Relaxed structures: Pnna GeAsSe(001) on Pnma SrCO3(101)

1 cell of GeAsSe(001) on 1 of SrCO3(101), with [100] along [010]; the film is strained by +0.9% and +0.3% in the plane and −0.4% along its normal. The learned potential PET-MAD placed the film on the substrate, for up to three pairs of terminations. DFT then relaxed up to 6 Å on each side of the interface, with the rest of the substrate held and the rest of the film rigid, and the same atoms of each slab alone.

The strained slab of Pnna GeAsSe(001) alone (16 As, 16 Ge and 16 Se atoms), relaxed in r2SCAN+rVV10:
48
Lattice="5.1074 0 0 0 10.2787 0 0 0 34.56" pbc="T T F"
Se 4.556 1.73 6.733
Se 1.28 8.791 6.734
As 2.046 4.391 7.012
As 3.789 6.127 7.012
Ge 0.364 0.121 8.2
Ge 3.155 2.692 8.403
Ge 2.679 7.826 8.403
Ge 0.364 5.26 8.613
As 2.047 0.993 9.799
As 3.787 9.527 9.798
Se 4.569 3.639 10.072
Se 1.267 6.88 10.073
Se 2.011 3.668 12.688
Se 3.832 6.831 12.686
As 4.614 1.001 12.906
As 1.23 9.496 12.896
Ge 2.926 5.248 14.186
Ge 0.601 2.679 14.337
Ge 0.139 7.821 14.331
Ge 2.919 0.108 14.482
As 4.616 4.356 15.775
As 1.228 6.139 15.766
Se 2.014 1.69 15.986
Se 3.837 8.809 15.983
Se 4.569 1.687 18.579
Se 1.282 8.801 18.578
As 2.063 4.35 18.785
As 3.78 6.138 18.795
Ge 0.365 0.1 20.079
Ge 3.155 2.677 20.227
Ge 2.689 7.813 20.233
Ge 0.372 5.244 20.371
As 2.06 0.994 21.655
As 3.783 9.491 21.664
Se 4.565 3.667 21.873
Se 1.277 6.823 21.877
Se 2.024 3.635 24.487
Se 3.806 6.875 24.482
As 4.605 0.997 24.765
As 1.231 9.513 24.765
Ge 2.916 5.258 25.948
Ge 0.612 2.693 26.159
Ge 0.112 7.82 26.153
Ge 2.918 0.117 26.353
As 4.6 4.387 27.549
As 1.23 6.124 27.547
Se 2 1.71 27.829
Se 3.838 8.801 27.828
